Relaxed point defects in AlMn3Co4 (Im-3m)

Each is one defect in a periodic cell, named by the atoms that it adds and removes. Nearby atoms may have rearranged, and its site needn't be the most stable one. Unless it was free, the lattice is the bulk crystal's, which may come from another functional.

One Mn vacancy (Al8Co32Mn23, net moment 99.7 μB), relaxed in r2SCAN:
63
Lattice="5.6709 5.6709 -5.6709 5.6709 5.6709 5.6709 5.6709 -5.6709 5.6709" pbc="T T T"
Co 7.085 4.257 -4.252
Mn 5.667 2.843 -2.836
Al 8.501 2.838 -2.834
Co 4.248 1.419 -1.415
Co 7.089 1.418 -1.416
Co 4.257 4.234 -1.392
Co 7.078 4.263 -1.413
Co 9.92 4.251 -1.419
Co 9.922 7.084 -1.413
Al 5.674 0.004 0.001
Mn 8.506 0 0.001
Mn 5.675 2.828 0.008
Mn 8.501 2.837 -0.004
Al 5.68 5.676 -0.005
Mn 8.51 5.666 0.004
Al 11.328 5.661 0.01
Mn 11.338 8.508 0.007
Co 9.922 -1.407 1.424
Co 4.253 1.413 1.417
Co 7.096 1.422 1.428
Co 12.74 1.439 1.438
Co 9.95 1.456 1.417
Co 7.095 4.245 1.426
Co 4.259 4.259 1.412
Co 9.92 7.09 1.42
Co 9.938 4.218 1.453
Co 12.724 4.215 1.456
Mn 2.834 -0.003 2.832
Mn 5.667 -0.007 2.834
Mn 8.51 0.006 2.838
Mn 11.328 0.017 2.846
Al 2.864 2.837 2.834
Mn 5.668 2.834 2.837
Mn 5.675 5.663 2.843
Mn 8.501 5.675 2.834
Mn 11.343 5.695 2.838
Mn 14.169 5.666 2.84
Al 8.524 2.799 2.872
Co 11.31 2.811 2.859
Co 12.755 1.443 4.228
Co 7.096 4.243 4.249
Co 12.74 4.233 4.232
Co 9.95 4.254 4.215
Co 7.088 -1.416 4.255
Co 7.057 1.416 4.255
Co 15.594 4.254 4.257
Co 7.089 7.087 4.253
Co 15.589 7.086 4.252
Mn 5.672 -2.838 5.646
Mn 8.498 -2.84 5.676
Mn 8.475 -0.018 5.689
Mn 8.51 2.832 5.665
Mn 11.328 2.825 5.654
Mn 14.176 2.839 5.674
Al 5.674 5.67 5.667
Mn 8.506 5.669 5.67
Co 7.088 1.416 7.086
Co 9.928 1.392 7.108
Co 12.748 1.413 7.078
Co 9.922 4.247 7.078
Co 12.756 4.252 7.085
Mn 11.338 2.836 8.499
Al 14.172 2.834 8.504

One Co vacancy (Al8Co31Mn24, net moment 100.4 μB), relaxed in r2SCAN:
63
Lattice="5.6709 5.6709 -5.6709 5.6709 5.6709 5.6709 5.6709 -5.6709 5.6709" pbc="T T T"
Co 4.261 4.261 -4.258
Mn 5.67 2.833 -2.833
Mn 5.666 5.666 -2.824
Co 4.248 1.418 -1.413
Co 7.088 1.419 -1.418
Co 4.253 4.253 -1.418
Co 7.089 4.258 -1.423
Co 7.104 7.104 -1.395
Mn 2.841 2.841 -0.012
Mn 5.673 2.836 -0.002
Mn 8.504 2.838 0
Al 5.67 5.67 0.006
Mn 8.507 5.669 0.002
Mn 8.512 8.512 0.009
Co 4.248 -1.413 1.418
Co 7.088 -1.418 1.419
Co 4.276 1.434 1.434
Co 7.089 1.418 1.418
Co 9.901 1.402 1.402
Co 4.245 4.245 1.423
Co 9.929 4.248 1.418
Co 7.09 4.253 1.417
Co 7.089 7.089 1.418
Co 9.924 7.088 1.419
Mn 5.67 -2.833 2.833
Mn 2.841 -0.012 2.841
Mn 5.673 -0.002 2.836
Mn 8.504 0 2.838
Al 2.842 2.842 2.842
Mn 5.68 2.841 2.841
Al 8.501 2.836 2.836
Mn 11.33 2.841 2.841
Mn 5.665 5.665 2.827
Mn 8.509 5.67 2.833
Mn 11.339 5.673 2.836
Al 8.507 8.507 2.83
Co 4.245 1.423 4.245
Co 9.929 1.418 4.248
Co 12.764 4.245 4.245
Co 7.073 7.073 4.23
Co 4.261 -4.258 4.261
Co 4.253 -1.418 4.253
Co 7.089 -1.423 4.258
Co 7.09 1.417 4.253
Co 4.253 4.253 4.253
Co 7.084 4.261 4.261
Co 9.924 4.253 4.253
Mn 5.666 -2.824 5.666
Al 5.67 0.006 5.67
Mn 8.507 0.002 5.669
Mn 5.665 2.827 5.665
Mn 8.509 2.833 5.67
Mn 11.339 2.836 5.673
Al 5.665 5.665 5.665
Mn 8.518 5.666 5.666
Al 11.347 5.67 5.67
Mn 14.168 5.665 5.665
Co 7.104 -1.395 7.104
Co 7.089 1.418 7.089
Co 9.924 1.419 7.088
Co 7.073 4.23 7.073
Mn 8.512 0.009 8.512
Al 8.507 2.83 8.507

One Al vacancy (Al7Co32Mn24, net moment 103.6 μB), relaxed in r2SCAN:
63
Lattice="5.6709 5.6709 -5.6709 5.6709 5.6709 5.6709 5.6709 -5.6709 5.6709" pbc="T T T"
Co 4.282 4.282 -4.281
Mn 5.692 5.692 -2.844
Co 4.245 1.418 -1.416
Co 7.083 1.418 -1.419
Co 4.257 4.257 -1.426
Co 7.089 4.255 -1.426
Co 7.116 7.116 -1.399
Co 0.041 0.041 0.041
Mn 2.827 0.021 0.021
Al 5.662 0.001 0.001
Mn 8.467 0 0
Mn 2.834 2.834 -0.023
Mn 5.669 2.838 -0.006
Mn 8.506 2.833 -0.003
Al 5.672 5.672 -0.009
Mn 8.509 5.665 -0.002
Mn 8.52 8.52 0.012
Co 4.245 -1.416 1.418
Co 7.083 -1.419 1.418
Co 4.272 1.445 1.445
Co 7.08 1.419 1.419
Co 9.929 1.378 1.378
Co 4.248 4.248 1.42
Co 9.926 4.245 1.418
Co 7.089 4.252 1.412
Co 7.09 7.09 1.409
Co 9.923 7.083 1.418
Mn 2.834 -0.022 2.833
Mn 5.669 -0.006 2.838
Mn 8.506 -0.003 2.833
Mn 5.683 2.849 2.849
Al 8.498 2.834 2.834
Mn 11.319 2.834 2.833
Mn 5.671 5.671 2.796
Mn 8.504 5.668 2.835
Mn 11.336 5.669 2.838
Al 8.505 8.505 2.827
Mn 11.339 8.506 2.833
Al 2.869 2.869 2.869
Co 4.248 1.42 4.248
Co 9.926 1.418 4.245
Co 12.762 4.248 4.248
Co 4.282 -4.281 4.281
Co 4.257 -1.426 4.257
Co 7.089 -1.426 4.254
Co 7.089 1.412 4.252
Co 4.302 4.302 4.302
Co 7.061 4.282 4.281
Co 9.916 4.257 4.257
Co 7.049 7.049 4.258
Mn 5.692 -2.844 5.692
Al 5.672 -0.009 5.672
Mn 8.509 -0.001 5.665
Mn 5.671 2.796 5.671
Mn 8.504 2.835 5.668
Mn 11.336 2.838 5.669
Co 7.049 4.258 7.049
Co 7.116 -1.399 7.116
Co 7.09 1.409 7.09
Co 9.923 1.418 7.082
Mn 8.52 0.012 8.52
Al 8.505 2.827 8.505
Mn 11.339 2.833 8.506
